Relaxed surfaces of KAg2SbS4 (I-42m)

Miller indices refer to the conventional cell with roughly a = 6.9 Å, c = 8.4 Å. A slab's termination, or an adsorbate's site, needn't be the most stable one. Unless it was free, the lattice is the bulk crystal's, which may come from another functional.

A (001) slab (6 Ag, 3 K, 12 S and 3 Sb atoms), relaxed in r2SCAN:
24
Lattice="6.8568 0 0 0 6.8568 0 0 0 28.5204" pbc="T T F"
S 1.307 1.449 8.555
S 5.55 5.408 8.555
Ag 0 3.428 8.757
Sb 0 0 9.861
K 3.428 3.428 10.101
S 5.488 1.328 11.263
S 1.368 5.529 11.263
Ag 0 3.428 11.866
Ag 3.428 0 12.221
S 2.058 2.07 12.912
S 4.799 4.787 12.912
K 0 0 14.26
Sb 3.428 3.428 14.26
S 4.799 2.07 15.608
S 2.058 4.787 15.608
Ag 3.428 0 16.3
Ag 0 3.428 16.654
S 1.368 1.328 17.258
S 5.488 5.529 17.258
K 3.428 3.428 18.419
Sb 0 0 18.659
Ag 0 3.428 19.763
S 5.55 1.449 19.966
S 1.307 5.408 19.966

A (001) slab (6 Ag, 3 K, 12 S and 3 Sb atoms), relaxed in r2SCAN with the first 8 atoms held:
24
Lattice="6.8568 0 0 0 6.8568 0 0 0 27.1727" pbc="T T F"
Sb 0 0 12.1
K 3.428 3.428 12.1
S 5.492 1.364 13.448
S 1.364 5.492 13.448
Ag 3.428 0 14.26
Ag 0 3.428 14.26
S 2.064 2.064 15.073
S 4.793 4.793 15.073
Sb 3.428 3.428 7.603
K 0 0 8.153
S 4.751 2.106 9.107
S 2.106 4.751 9.107
Ag 3.428 0 9.935
Ag 0 3.428 9.935
S 1.37 1.37 10.745
S 5.487 5.487 10.745
K 0 0 16.22
Sb 3.428 3.428 16.453
S 4.78 2.077 17.817
S 2.077 4.78 17.817
Ag 3.428 0 18.405
Ag 0 3.428 18.405
S 0.726 0.726 19.169
S 6.131 6.131 19.169

A (100) slab (8 Ag, 4 K, 16 S and 4 Sb atoms), relaxed in r2SCAN with the first 12 atoms held:
32
Lattice="6.8568 0 0 0 8.6403 0 0 0 28.574" pbc="T T F"
Sb 3.428 0 12.573
Ag 0 2.16 12.573
K 3.428 4.32 12.573
Ag 0 6.48 12.573
S 2.064 1.348 13.937
S 4.793 7.293 13.937
S 5.492 2.972 14.637
S 1.364 5.668 14.637
K 0 0 16.001
Ag 3.428 2.16 16.001
Sb 0 4.32 16.001
Ag 3.428 6.48 16.001
S 5.438 2.965 7.727
S 1.419 5.676 7.727
Sb 0 4.32 8.987
K 0 0 9.058
Ag 3.597 2.849 9.359
Ag 3.26 5.791 9.359
S 1.354 2.933 10.391
S 5.503 5.707 10.391
S 4.827 1.329 11.217
S 2.03 7.312 11.217
S 1.398 2.991 17.357
S 5.459 5.649 17.357
S 4.783 1.387 18.183
S 2.074 7.253 18.183
Ag 0.169 1.471 19.215
Ag 6.688 7.169 19.215
K 3.428 4.32 19.516
Sb 3.428 0 19.587
S 2.01 1.356 20.847
S 4.847 7.285 20.847

A (101) slab (12 Ag, 6 K, 24 S and 6 Sb atoms), relaxed in r2SCAN with the first 22 atoms held:
48
Lattice="6.494 0 0 0.746 11.6468 0 0 0 31.6731" pbc="T T F"
S 2.723 0.737 12.372
S 6.343 6.561 12.372
K 0.746 3.573 13.151
K 4.366 9.396 13.151
S 3.822 4.091 13.93
S 0.948 9.915 13.93
Ag 3.993 1.555 14.494
Ag 1.119 7.378 14.494
S 6.343 1.7 15.606
S 3.469 7.523 15.606
Sb 4.366 5.36 15.837
Sb 1.492 11.183 15.837
S 6.703 5.513 16.068
S 3.829 11.337 16.068
Ag 1.119 3.341 17.179
Ag 4.739 9.165 17.179
S 3.469 4.31 17.743
S 7.089 10.134 17.743
K 4.366 1.323 18.522
K 1.492 7.146 18.522
S 0.948 1.841 19.301
S 4.568 7.664 19.301
K 6.274 0.216 8.044
S 2.968 0.503 8.552
S 6.387 6.41 8.577
Ag 6.357 4.274 9.726
Ag 3.608 10.003 9.746
S 2.62 4.005 10.196
S 6.304 9.822 10.289
Sb 3.504 1.862 10.431
Sb 0.665 7.608 10.406
S 5.866 2.033 10.565
S 3.011 7.81 10.608
Ag 4.184 5.474 11.539
Ag 1.428 11.153 11.65
Ag 1.529 11.098 20.048
Ag 4.523 5.252 20.093
S 0.676 5.215 21.108
S 4.29 11.079 21.064
Sb 5.162 8.877 21.238
Sb 1.564 3.037 21.269
S 1.01 9.025 21.382
S 3.891 3.27 21.501
Ag 5.232 0.983 21.913
Ag 2.496 6.585 21.971
S 0.704 1.827 23.095
S 4.269 7.811 23.124
K 2.537 10.552 23.633

A (301) slab (10 Ag, 5 K, 20 S and 5 Sb atoms), relaxed in r2SCAN with the first 17 atoms held:
40
Lattice="6.8568 0 0 3.4284 13.4062 0 0 0 27.7258" pbc="T T F"
Sb 6.857 10.776 11.653
S 2.064 4.769 12.199
Ag 3.428 12.864 12.206
S 8.221 9.124 12.628
K 3.428 1.546 12.758
S 4.793 7.374 12.889
Ag 6.857 3.634 13.31
S 5.492 11.73 13.317
Sb 3.428 5.723 13.863
Ag 6.857 7.811 14.415
S 8.921 13.122 14.409
S 4.793 4.071 14.837
K 3.428 9.899 14.968
S 1.364 2.321 15.098
S 2.064 6.677 15.527
Ag 6.857 11.987 15.52
Sb 6.857 0.669 16.072
S 5.515 1.472 7.712
S 1.459 4.147 8.35
K 3.618 12.039 8.505
Ag 3.647 1.032 9.273
Sb 6.894 2.548 9.272
Ag 3.255 3.871 10.04
S 5.45 9.821 9.99
S 1.407 0.884 10.326
K 6.868 6.589 10.62
S 8.239 12.41 10.649
S 5.514 3.494 10.96
Ag 3.59 9.276 11.55
Ag 3.515 1.963 16.238
S 5.478 7.944 16.648
S 4.85 12.486 17.03
K 6.82 4.878 17.299
S 8.18 10.582 17.298
S 5.455 1.645 17.665
Ag 3.296 7.732 17.817
Sb 6.809 8.945 18.378
Ag 3.56 10.596 18.375
S 8.22 7.297 19.251
S 5.277 9.748 19.913
